Relaxed structures from a DFT study of Co at the coincidence interface of Rh(111) with Si-terminated 3C-SiC(111)

They can include metastable forms and reference structures, such as a clean host or a free molecule. Learned potentials proposed many of the starting structures, and made any amorphous part.

A periodic cell (C36CoRh83Si36, net moment 3.9 μB), relaxed in r2SCAN with the first 30 atoms held:
156
Lattice="8.0618 4.6545 0 -8.0618 4.6545 0 0 0 25.4217" pbc="T T T"
Si -5.378 3.107 21.382
Si -0.003 3.106 21.382
Si 5.372 3.107 21.382
Si -2.696 4.651 21.382
Si 2.679 4.651 21.382
Si 8.053 4.651 21.382
Si -5.375 6.2 21.382
Si 0 6.201 21.382
Si 5.374 6.201 21.382
C -4.483 4.653 21.872
C 0.892 4.653 21.872
C 6.267 4.653 21.872
C 0.892 1.55 22.005
C -1.796 3.102 22.023
C 3.579 3.101 22.023
C -1.795 6.204 22.005
C 3.579 6.204 22.005
C 0.892 7.756 22.023
Rh -3.145 2.312 23.864
Rh -0.437 2.327 23.864
Rh 2.23 2.311 23.864
Rh -7.18 4.664 23.864
Rh -4.483 4.653 23.932
Rh -1.805 4.665 23.864
Rh 0.892 4.653 23.932
Rh 3.57 4.665 23.864
Rh 6.267 4.653 23.932
Rh -3.124 6.982 23.864
Rh -0.458 6.966 23.864
Rh 2.251 6.982 23.864
Rh 0.891 1.552 0.6
Rh -1.795 6.207 0.6
Rh 3.579 6.208 0.6
Rh -1.8 1.564 0.661
Rh -5.836 3.869 0.662
Rh -3.125 3.877 0.661
Rh -0.461 3.869 0.661
Rh 2.25 3.876 0.662
Rh 4.913 3.868 0.662
Rh -4.487 6.22 0.661
Rh 0.888 6.219 0.661
Rh -0.438 8.531 0.662
Rh -0.453 0.778 2.834
Rh -4.482 3.105 2.833
Rh 0.893 3.103 2.828
Rh -5.828 5.433 2.83
Rh -3.137 5.433 2.83
Rh -0.451 5.431 2.834
Rh 2.237 5.433 2.83
Rh 4.921 5.432 2.829
Rh -1.795 7.757 2.829
Rh -1.795 3.103 2.86
Rh 3.579 3.103 2.866
Rh 0.892 7.758 2.86
Rh -3.14 2.329 5.038
Rh -0.45 2.329 5.038
Rh 2.236 2.331 5.039
Rh -7.165 4.659 5.038
Rh -4.482 4.655 5.033
Rh -1.795 4.659 5.038
Rh 0.89 4.657 5.034
Rh 3.581 4.657 5.04
Rh 6.268 4.658 5.033
Rh -3.14 6.983 5.04
Rh -0.455 6.987 5.037
Rh 2.235 6.979 5.038
Rh -1.786 1.55 7.229
Rh 0.893 1.556 7.249
Rh -5.826 3.894 7.23
Rh -3.149 3.879 7.229
Rh -0.451 3.894 7.23
Rh 2.241 3.871 7.244
Rh 4.91 3.885 7.244
Rh -4.474 6.221 7.243
Rh -1.796 6.21 7.249
Rh 0.901 6.205 7.23
Rh 3.58 6.208 7.25
Rh -0.46 8.533 7.229
Rh -0.463 0.76 9.425
Rh -4.493 3.127 9.424
Rh -1.796 3.107 9.389
Rh 0.899 3.118 9.422
Co 3.578 3.107 9.38
Rh -3.153 5.436 9.423
Rh -0.428 5.433 9.425
Rh 2.244 5.399 9.427
Rh 4.928 5.42 9.423
Rh -5.8 5.458 9.426
Rh -1.827 7.771 9.425
Rh 0.892 7.762 9.386
Rh -3.129 2.323 11.584
Rh -0.448 2.347 11.583
Rh 2.269 2.333 11.57
Rh 3.562 4.631 11.57
Rh -7.189 4.656 11.582
Rh -1.809 4.656 11.584
Rh -3.154 7.018 11.567
Rh -0.438 6.972 11.582
Rh 2.243 7.008 11.581
Rh 6.264 4.657 11.75
Rh -4.484 4.667 11.751
Rh 0.898 4.66 11.751
Si -2.717 1.599 13.797
Si 2.658 1.595 13.794
Si -0.033 3.056 13.798
Si -8.011 4.654 13.797
Si -2.637 4.651 13.798
Si 2.734 4.653 13.794
Si -0.033 6.252 13.797
Si -2.717 7.712 13.794
Si 2.656 7.709 13.798
C -4.482 4.652 14.347
C 0.89 4.654 14.347
C 6.267 4.655 14.347
C 0.894 1.552 14.491
C -1.796 3.102 14.498
C 3.579 3.102 14.494
C -1.798 6.207 14.491
C 3.578 6.202 14.492
C 0.891 7.756 14.496
Si -4.483 4.653 16.312
Si 0.891 4.654 16.312
Si 6.266 4.654 16.312
Si 0.893 1.551 16.359
Si -1.796 3.102 16.363
Si 3.579 3.102 16.36
Si -1.797 6.206 16.359
Si 3.579 6.203 16.359
Si 0.891 7.756 16.361
C -0.905 1.54 16.962
C -3.594 3.111 16.962
C 1.781 3.112 16.962
C -6.263 4.654 16.962
C -0.889 4.654 16.962
C 4.487 4.653 16.962
C -3.593 6.194 16.962
C 1.782 6.194 16.962
C -0.906 7.766 16.962
Si -0.904 1.542 18.858
Si -3.592 3.109 18.858
Si 1.783 3.109 18.858
Si -6.266 4.654 18.858
Si -0.891 4.654 18.858
Si 4.483 4.653 18.858
Si -3.591 6.197 18.858
Si 1.783 6.197 18.858
Si -0.904 7.763 18.858
C -2.698 1.563 19.473
C 2.677 1.563 19.473
C -0.012 3.09 19.473
C -8.052 4.652 19.473
C -2.677 4.652 19.473
C 2.697 4.652 19.473
C -0.01 6.217 19.473
C -2.699 7.744 19.473
C 2.675 7.744 19.473

A periodic cell (C36CoRh83Si36, net moment 4.4 μB), relaxed in r2SCAN with the first 30 atoms held:
156
Lattice="8.0618 4.6545 0 -8.0618 4.6545 0 0 0 25.4217" pbc="T T T"
Si -5.378 3.107 21.382
Si -0.003 3.106 21.382
Si 5.372 3.107 21.382
Si -2.696 4.651 21.382
Si 2.679 4.651 21.382
Si 8.053 4.651 21.382
Si -5.375 6.2 21.382
Si 0 6.201 21.382
Si 5.374 6.201 21.382
C -4.483 4.653 21.872
C 0.892 4.653 21.872
C 6.267 4.653 21.872
C 0.892 1.55 22.005
C -1.796 3.102 22.023
C 3.579 3.101 22.023
C -1.795 6.204 22.005
C 3.579 6.204 22.005
C 0.892 7.756 22.023
Rh -3.145 2.312 23.864
Rh -0.437 2.327 23.864
Rh 2.23 2.311 23.864
Rh -7.18 4.664 23.864
Rh -4.483 4.653 23.932
Rh -1.805 4.665 23.864
Rh 0.892 4.653 23.932
Rh 3.57 4.665 23.864
Rh 6.267 4.653 23.932
Rh -3.124 6.982 23.864
Rh -0.458 6.966 23.864
Rh 2.251 6.982 23.864
Rh 0.892 1.551 0.598
Rh -1.796 6.206 0.597
Rh 3.579 6.206 0.597
Rh -1.8 1.564 0.661
Rh -5.837 3.868 0.661
Rh -3.124 3.875 0.662
Rh -0.461 3.868 0.661
Rh 2.249 3.877 0.662
Rh 4.913 3.868 0.66
Rh -4.488 6.219 0.661
Rh 0.888 6.218 0.66
Rh -0.439 8.53 0.662
Rh -0.45 0.777 2.828
Rh -4.481 3.101 2.827
Rh 0.893 3.102 2.828
Rh -5.827 5.43 2.832
Rh -3.137 5.431 2.828
Rh -0.452 5.43 2.828
Rh 2.238 5.434 2.834
Rh 4.922 5.43 2.829
Rh -1.796 7.755 2.832
Rh -1.793 3.102 2.864
Rh 3.579 3.101 2.858
Rh 0.892 7.756 2.857
Rh -3.143 2.329 5.036
Rh -0.453 2.326 5.031
Rh 2.235 2.328 5.038
Rh -7.166 4.657 5.036
Rh -4.484 4.655 5.035
Rh -1.795 4.66 5.036
Rh 0.891 4.652 5.037
Rh 3.583 4.653 5.035
Rh 6.268 4.655 5.037
Rh -3.136 6.981 5.032
Rh -0.45 6.984 5.035
Rh 2.237 6.976 5.03
Rh -1.784 1.553 7.228
Rh -5.831 3.9 7.231
Rh -3.149 3.877 7.227
Rh -0.456 3.888 7.226
Rh 2.229 3.873 7.228
Rh 4.921 3.887 7.229
Rh -4.49 6.196 7.241
Rh -1.797 6.208 7.25
Rh 0.903 6.206 7.228
Rh 3.578 6.208 7.248
Rh -0.458 8.529 7.228
Rh 0.898 1.547 7.253
Rh -0.431 0.758 9.424
Rh -4.502 3.138 9.414
Rh -1.792 3.104 9.387
Rh 0.897 3.1 9.419
Rh 3.572 3.086 9.388
Co -5.798 5.441 9.427
Rh -3.167 5.418 9.421
Rh -0.429 5.427 9.423
Rh 2.23 5.414 9.426
Rh 4.945 5.436 9.422
Rh -1.804 7.776 9.426
Rh 0.905 7.776 9.383
Rh -3.119 2.314 11.583
Rh -0.435 2.344 11.583
Rh 2.254 2.289 11.572
Rh -1.809 4.646 11.585
Rh -7.155 4.66 11.576
Rh 3.566 4.651 11.581
Rh -3.132 6.999 11.585
Rh -0.434 6.966 11.58
Rh 2.251 7.006 11.583
Rh -4.479 4.654 11.681
Rh 0.901 4.657 11.741
Rh 6.278 4.65 11.756
Si -2.72 1.601 13.8
Si 2.658 1.598 13.798
Si -0.032 3.057 13.8
Si -8.014 4.659 13.793
Si -2.642 4.656 13.798
Si 2.738 4.659 13.799
Si -0.033 6.253 13.798
Si -2.72 7.711 13.8
Si 2.659 7.716 13.8
C 0.892 4.656 14.346
C 6.265 4.656 14.344
C -4.483 4.657 14.356
C 0.891 1.553 14.496
C -1.797 3.105 14.498
C 3.577 3.105 14.497
C -1.797 6.206 14.497
C 3.578 6.209 14.498
C 0.89 7.761 14.492
Si -4.483 4.656 16.314
Si 0.892 4.655 16.312
Si 6.266 4.655 16.312
Si 0.891 1.551 16.362
Si -1.797 3.104 16.363
Si 3.578 3.104 16.362
Si -1.797 6.206 16.362
Si 3.579 6.207 16.363
Si 0.891 7.76 16.36
C -0.906 1.541 16.963
C -3.593 3.114 16.965
C 1.78 3.113 16.963
C -6.264 4.655 16.965
C -0.888 4.655 16.963
C 4.487 4.655 16.963
C -3.593 6.197 16.965
C 1.781 6.197 16.962
C -0.907 7.768 16.962
Si -0.904 1.543 18.859
Si -3.592 3.11 18.86
Si 1.783 3.11 18.859
Si -6.266 4.654 18.859
Si -0.891 4.654 18.859
Si 4.483 4.654 18.859
Si -3.591 6.198 18.859
Si 1.783 6.198 18.858
Si -0.905 7.764 18.858
C -2.698 1.563 19.474
C 2.677 1.563 19.474
C -0.012 3.09 19.474
C -8.052 4.653 19.474
C -2.677 4.653 19.474
C 2.697 4.653 19.473
C -0.011 6.218 19.473
C -2.699 7.745 19.474
C 2.675 7.745 19.474

A periodic cell (C36CoRh83Si36, net moment 3 μB), relaxed in r2SCAN with the first 30 atoms held:
156
Lattice="8.0618 4.6545 0 -8.0618 4.6545 0 0 0 25.4217" pbc="T T T"
Si -5.378 3.107 21.382
Si -0.003 3.106 21.382
Si 5.372 3.107 21.382
Si -2.696 4.651 21.382
Si 2.679 4.651 21.382
Si 8.053 4.651 21.382
Si -5.375 6.2 21.382
Si 0 6.201 21.382
Si 5.374 6.201 21.382
C -4.483 4.653 21.872
C 0.892 4.653 21.872
C 6.267 4.653 21.872
C 0.892 1.55 22.005
C -1.796 3.102 22.023
C 3.579 3.101 22.023
C -1.795 6.204 22.005
C 3.579 6.204 22.005
C 0.892 7.756 22.023
Rh -3.145 2.312 23.864
Rh -0.437 2.327 23.864
Rh 2.23 2.311 23.864
Rh -7.18 4.664 23.864
Rh -4.483 4.653 23.932
Rh -1.805 4.665 23.864
Rh 0.892 4.653 23.932
Rh 3.57 4.665 23.864
Rh 6.267 4.653 23.932
Rh -3.124 6.982 23.864
Rh -0.458 6.966 23.864
Rh 2.251 6.982 23.864
Rh 0.891 1.552 0.597
Rh -1.796 6.207 0.597
Rh 3.579 6.207 0.597
Rh -1.8 1.564 0.659
Rh -5.836 3.869 0.66
Rh -3.125 3.876 0.66
Rh -0.462 3.868 0.658
Rh 2.249 3.876 0.658
Rh 4.913 3.868 0.66
Rh -4.487 6.219 0.66
Rh 0.887 6.219 0.658
Rh -0.438 8.531 0.66
Rh -0.451 0.778 2.827
Rh -4.482 3.103 2.827
Rh 0.891 3.103 2.827
Rh -5.828 5.431 2.828
Rh -3.139 5.433 2.828
Rh -0.453 5.432 2.828
Rh 2.236 5.432 2.828
Rh 4.921 5.432 2.827
Rh -1.795 7.757 2.826
Rh -1.795 3.103 2.857
Rh 3.579 3.104 2.857
Rh 0.891 7.758 2.857
Rh -3.142 2.33 5.035
Rh -0.453 2.326 5.031
Rh 2.234 2.33 5.03
Rh -7.168 4.66 5.035
Rh -4.483 4.656 5.035
Rh -1.795 4.658 5.03
Rh 0.891 4.656 5.034
Rh 3.582 4.659 5.031
Rh 6.266 4.656 5.033
Rh -3.138 6.981 5.035
Rh -0.455 6.986 5.03
Rh 2.235 6.982 5.03
Rh 0.891 1.548 7.234
Rh -1.785 1.551 7.225
Rh -5.828 3.889 7.227
Rh -3.145 3.879 7.226
Rh -0.456 3.889 7.219
Rh 2.23 3.876 7.219
Rh 4.919 3.894 7.226
Rh -4.478 6.207 7.225
Rh -1.802 6.213 7.234
Rh 0.899 6.208 7.219
Rh 3.584 6.212 7.234
Rh -0.461 8.529 7.226
Rh -0.461 0.769 9.436
Rh -4.493 3.121 9.429
Rh -1.795 3.107 9.388
Rh 0.882 3.125 9.413
Rh 3.578 3.108 9.389
Rh -5.81 5.434 9.43
Rh -3.149 5.419 9.43
Rh -0.432 5.432 9.414
Rh 2.223 5.417 9.414
Rh 4.935 5.432 9.434
Rh -1.801 7.773 9.434
Rh 0.89 7.76 9.388
Rh -3.126 2.316 11.587
Rh 2.241 2.334 11.58
Rh -0.427 2.39 11.585
Rh -7.191 4.655 11.586
Rh -1.8 4.653 11.579
Co 0.892 4.659 11.63
Rh 3.518 4.652 11.586
Rh -0.416 6.936 11.587
Rh -3.133 7.006 11.586
Rh 2.231 6.992 11.58
Rh -4.484 4.66 11.787
Rh 6.266 4.659 11.788
Si -2.72 1.601 13.805
Si 2.653 1.602 13.801
Si -0.027 3.062 13.803
Si -8.008 4.655 13.806
Si -2.632 4.655 13.802
Si 2.73 4.654 13.802
Si -0.027 6.247 13.802
Si -2.72 7.707 13.806
Si 2.655 7.706 13.802
C -4.483 4.654 14.343
C 6.267 4.654 14.344
C 0.892 4.654 14.362
C 0.891 1.552 14.501
C -1.794 3.103 14.502
C 3.578 3.104 14.502
C -1.794 6.205 14.502
C 3.578 6.204 14.501
C 0.891 7.756 14.502
Si -4.483 4.654 16.314
Si 0.892 4.654 16.311
Si 6.266 4.654 16.315
Si 0.893 1.552 16.366
Si -1.795 3.104 16.366
Si 3.578 3.102 16.366
Si -1.795 6.204 16.366
Si 3.578 6.205 16.366
Si 0.893 7.756 16.366
C -0.906 1.54 16.965
C -3.593 3.113 16.965
C 1.782 3.112 16.969
C -6.261 4.654 16.965
C -0.888 4.654 16.969
C 4.487 4.654 16.965
C -3.593 6.194 16.965
C 1.782 6.195 16.969
C -0.906 7.767 16.965
Si -0.904 1.543 18.86
Si -3.592 3.11 18.86
Si 1.783 3.109 18.86
Si -6.265 4.654 18.86
Si -0.891 4.654 18.86
Si 4.483 4.654 18.86
Si -3.591 6.196 18.86
Si 1.784 6.197 18.86
Si -0.904 7.764 18.86
C -2.698 1.563 19.474
C 2.677 1.563 19.475
C -0.012 3.09 19.475
C -8.051 4.652 19.474
C -2.677 4.652 19.475
C 2.698 4.652 19.475
C -0.01 6.218 19.475
C -2.699 7.744 19.474
C 2.676 7.745 19.475

A periodic cell (C36CoRh83Si36, net moment 3.1 μB), relaxed in r2SCAN with the first 30 atoms held:
156
Lattice="8.0618 4.6545 0 -8.0618 4.6545 0 0 0 25.4217" pbc="T T T"
Si -5.378 3.107 21.382
Si -0.003 3.106 21.382
Si 5.372 3.107 21.382
Si -2.696 4.651 21.382
Si 2.679 4.651 21.382
Si 8.053 4.651 21.382
Si -5.375 6.2 21.382
Si 0 6.201 21.382
Si 5.374 6.201 21.382
C -4.483 4.653 21.872
C 0.892 4.653 21.872
C 6.267 4.653 21.872
C 0.892 1.55 22.005
C -1.796 3.102 22.023
C 3.579 3.101 22.023
C -1.795 6.204 22.005
C 3.579 6.204 22.005
C 0.892 7.756 22.023
Rh -3.145 2.312 23.864
Rh -0.437 2.327 23.864
Rh 2.23 2.311 23.864
Rh -7.18 4.664 23.864
Rh -4.483 4.653 23.932
Rh -1.805 4.665 23.864
Rh 0.892 4.653 23.932
Rh 3.57 4.665 23.864
Rh 6.267 4.653 23.932
Rh -3.124 6.982 23.864
Rh -0.458 6.966 23.864
Rh 2.251 6.982 23.864
Rh 0.89 1.556 0.597
Rh -1.797 6.211 0.598
Rh 3.577 6.211 0.599
Rh -1.801 1.568 0.661
Rh -5.838 3.873 0.661
Rh -3.126 3.88 0.662
Rh -0.463 3.872 0.662
Rh 2.248 3.88 0.661
Rh 4.911 3.872 0.662
Rh -4.489 6.222 0.661
Rh 0.886 6.223 0.661
Rh -0.44 8.535 0.662
Rh -0.455 0.786 2.831
Rh -4.486 3.111 2.828
Rh 0.89 3.11 2.83
Rh -5.831 5.44 2.831
Rh -3.141 5.44 2.831
Rh -0.457 5.439 2.83
Rh 2.234 5.441 2.833
Rh 4.918 5.439 2.83
Rh -1.799 7.765 2.829
Rh -1.797 3.111 2.861
Rh 3.575 3.111 2.862
Rh 0.889 7.766 2.86
Rh -3.146 2.342 5.033
Rh -0.455 2.338 5.037
Rh 2.23 2.342 5.042
Rh -7.172 4.671 5.034
Rh -4.487 4.668 5.037
Rh -1.798 4.669 5.038
Rh 0.887 4.667 5.037
Rh 3.576 4.671 5.039
Rh 6.261 4.667 5.038
Rh -3.144 6.992 5.037
Rh -0.46 6.995 5.036
Rh 2.23 6.994 5.037
Rh -1.79 1.57 7.225
Rh -5.834 3.902 7.22
Rh -3.154 3.893 7.227
Rh -0.458 3.905 7.228
Rh 2.223 3.889 7.229
Rh 4.92 3.907 7.221
Rh -4.482 6.22 7.237
Rh -1.801 6.225 7.248
Rh 0.894 6.219 7.228
Rh 3.575 6.221 7.247
Rh -0.459 8.548 7.226
Rh 0.89 1.567 7.255
Rh -0.469 0.783 9.429
Rh -4.502 3.139 9.426
Rh -1.806 3.131 9.386
Rh 0.887 3.134 9.444
Rh 3.559 3.125 9.399
Rh -3.154 5.438 9.434
Rh 2.217 5.441 9.429
Rh -0.445 5.451 9.433
Rh 4.936 5.452 9.427
Rh -1.811 7.796 9.422
Rh 0.889 7.781 9.386
Rh -5.797 5.458 9.471
Co 2.228 2.363 11.513
Rh -3.141 2.343 11.595
Rh -0.453 2.366 11.576
Rh -7.207 4.685 11.579
Rh -1.837 4.671 11.587
Rh 3.543 4.676 11.574
Rh -3.149 7.028 11.571
Rh -0.45 6.997 11.599
Rh 2.229 7.034 11.585
Rh 0.896 4.658 11.781
Rh 6.251 4.681 11.759
Rh -4.547 4.764 11.883
Si -2.717 1.591 13.798
Si 2.674 1.556 13.796
Si -0.03 3.051 13.796
Si -8.011 4.642 13.795
Si -2.623 4.642 13.809
Si 2.738 4.647 13.795
Si -0.033 6.252 13.801
Si -2.713 7.701 13.791
Si 2.658 7.689 13.807
C 0.892 4.65 14.346
C 6.268 4.645 14.349
C -4.468 4.624 14.36
C 0.905 1.545 14.478
C -1.788 3.09 14.503
C 3.574 3.083 14.476
C -1.795 6.2 14.502
C 3.582 6.189 14.502
C 0.894 7.751 14.503
Si -4.477 4.643 16.319
Si 0.893 4.649 16.311
Si 6.269 4.646 16.311
Si 0.898 1.545 16.353
Si -1.791 3.094 16.366
Si 3.578 3.091 16.352
Si -1.793 6.2 16.365
Si 3.581 6.195 16.364
Si 0.893 7.75 16.366
C -0.899 1.532 16.959
C -3.589 3.103 16.965
C 1.783 3.107 16.958
C -6.259 4.649 16.961
C -0.885 4.648 16.964
C 4.488 4.642 16.958
C -3.592 6.188 16.961
C 1.784 6.188 16.965
C -0.904 7.761 16.965
Si -0.9 1.538 18.857
Si -3.59 3.104 18.861
Si 1.784 3.105 18.857
Si -0.889 4.65 18.86
Si 4.484 4.647 18.857
Si -6.264 4.65 18.858
Si -3.59 6.193 18.859
Si 1.784 6.193 18.86
Si -0.903 7.76 18.86
C -2.695 1.557 19.471
C 2.678 1.56 19.472
C -0.01 3.086 19.472
C -8.05 4.649 19.473
C -2.676 4.649 19.473
C 2.699 4.648 19.472
C -0.009 6.214 19.474
C -2.698 7.74 19.473
C 2.677 7.741 19.473

A slab (C36CoRh83Si36, net moment 5.2 μB), relaxed in r2SCAN with the first 30 atoms held:
156
Lattice="8.0618 4.6545 0 -8.0618 4.6545 0 0 0 36.14" pbc="T T F"
Si -5.377 3.107 14.035
Si -0.003 3.106 14.035
Si 5.372 3.107 14.035
Si -2.696 4.651 14.035
Si 2.679 4.651 14.035
Si 8.054 4.651 14.035
Si -5.374 6.2 14.035
Si 0 6.201 14.035
Si 5.375 6.201 14.035
C -4.483 4.653 14.525
C 0.892 4.653 14.525
C 6.267 4.653 14.525
C 0.892 1.55 14.658
C -1.795 3.102 14.677
C 3.579 3.101 14.677
C -1.795 6.204 14.658
C 3.579 6.204 14.658
C 0.892 7.756 14.677
Rh -3.145 2.312 16.517
Rh -0.436 2.327 16.517
Rh 2.23 2.311 16.517
Rh -7.179 4.664 16.517
Rh -1.804 4.665 16.517
Rh 3.57 4.665 16.517
Rh -3.123 6.982 16.517
Rh -0.457 6.966 16.517
Rh 2.251 6.982 16.517
Rh -4.483 4.653 16.585
Rh 0.892 4.653 16.585
Rh 6.267 4.653 16.585
Si 2.683 1.551 6.5
Si -0.004 3.1 6.5
Si 5.371 3.1 6.5
Si -2.69 4.653 6.496
Si 2.685 4.653 6.496
Si 8.059 4.653 6.496
Si -0.004 6.205 6.5
Si 5.371 6.205 6.5
Si 2.683 7.755 6.5
C 0.892 1.55 7.093
C -1.795 3.101 7.094
C 3.58 3.101 7.094
C -4.482 4.653 7.088
C 0.893 4.653 7.088
C 6.267 4.653 7.088
C -1.795 6.204 7.093
C 3.579 6.204 7.093
C 0.892 7.756 7.094
Si 0.892 1.549 9
Si -1.795 3.101 9.001
Si 3.579 3.101 9.001
Si -4.482 4.653 8.995
Si 0.893 4.653 8.996
Si 6.267 4.653 8.995
Si -1.795 6.204 9
Si 3.579 6.204 9
Si 0.892 7.756 9.001
C -0.9 1.547 9.611
C -3.588 3.104 9.611
C 1.786 3.103 9.611
C -6.271 4.653 9.611
C -0.896 4.653 9.611
C 4.478 4.653 9.611
C -3.588 6.202 9.611
C 1.787 6.202 9.611
C -0.901 7.758 9.611
Si -0.9 1.547 11.513
Si -3.588 3.104 11.512
Si 1.786 3.103 11.513
Si -6.271 4.653 11.512
Si -0.897 4.653 11.513
Si 4.478 4.653 11.512
Si -3.588 6.202 11.513
Si 1.787 6.201 11.513
Si -0.901 7.758 11.512
C -2.696 1.56 12.122
C 2.679 1.56 12.122
C -0.01 3.092 12.122
C -8.054 4.652 12.122
C -2.679 4.652 12.122
C 2.695 4.652 12.122
C -0.008 6.214 12.122
C -2.697 7.746 12.122
C 2.677 7.746 12.122
Rh 0.89 1.549 18.67
Rh -1.801 1.563 18.736
Rh -5.837 3.867 18.736
Rh -3.126 3.871 18.738
Rh -0.463 3.867 18.735
Rh 2.247 3.873 18.737
Rh 4.912 3.867 18.735
Rh -4.488 6.217 18.736
Rh -1.798 6.203 18.67
Rh 0.887 6.216 18.736
Rh 3.577 6.203 18.67
Rh -0.441 8.526 18.737
Rh -0.454 0.772 20.901
Rh -4.485 3.098 20.901
Rh -1.796 3.098 20.937
Rh 0.889 3.098 20.901
Rh 3.575 3.1 20.93
Rh -5.831 5.427 20.905
Rh -3.141 5.427 20.9
Rh -0.457 5.427 20.903
Rh 2.233 5.43 20.907
Rh 4.918 5.427 20.903
Rh -1.801 7.75 20.908
Rh 0.888 7.755 20.93
Rh -3.148 2.324 23.107
Rh -0.458 2.322 23.104
Rh 2.229 2.321 23.108
Rh 0.887 4.648 23.11
Rh 3.577 4.649 23.107
Rh -7.17 4.653 23.109
Rh -4.489 4.652 23.112
Rh -1.8 4.654 23.107
Rh 6.264 4.652 23.11
Rh -3.141 6.977 23.102
Rh -0.456 6.979 23.107
Rh 2.232 6.973 23.102
Rh -1.8 1.547 25.315
Rh 0.895 1.542 25.313
Rh -5.832 3.884 25.319
Rh -3.15 3.876 25.313
Rh -0.458 3.874 25.315
Rh 2.229 3.87 25.314
Rh 4.918 3.874 25.316
Rh -4.497 6.195 25.319
Rh -1.801 6.203 25.31
Rh 0.888 6.201 25.315
Rh 3.573 6.201 25.309
Rh -0.455 8.53 25.314
Rh -0.427 0.773 27.486
Rh -4.503 3.123 27.487
Rh -1.803 3.1 27.488
Rh 0.9 3.073 27.487
Rh 3.559 3.073 27.488
Co -5.83 5.426 27.513
Rh -3.172 5.427 27.486
Rh -0.457 5.426 27.485
Rh 2.232 5.424 27.486
Rh 4.917 5.427 27.485
Rh -1.799 7.753 27.487
Rh 0.901 7.778 27.488
Rh -3.146 2.321 29.633
Rh -0.461 2.323 29.635
Rh 2.228 2.299 29.616
Rh 0.886 4.65 29.633
Rh 6.26 4.649 29.633
Rh -7.158 4.662 29.615
Rh -4.51 4.662 29.614
Rh -1.803 4.65 29.633
Rh 3.571 4.65 29.633
Rh -3.143 6.977 29.636
Rh -0.46 6.976 29.634
Rh 2.229 6.972 29.635
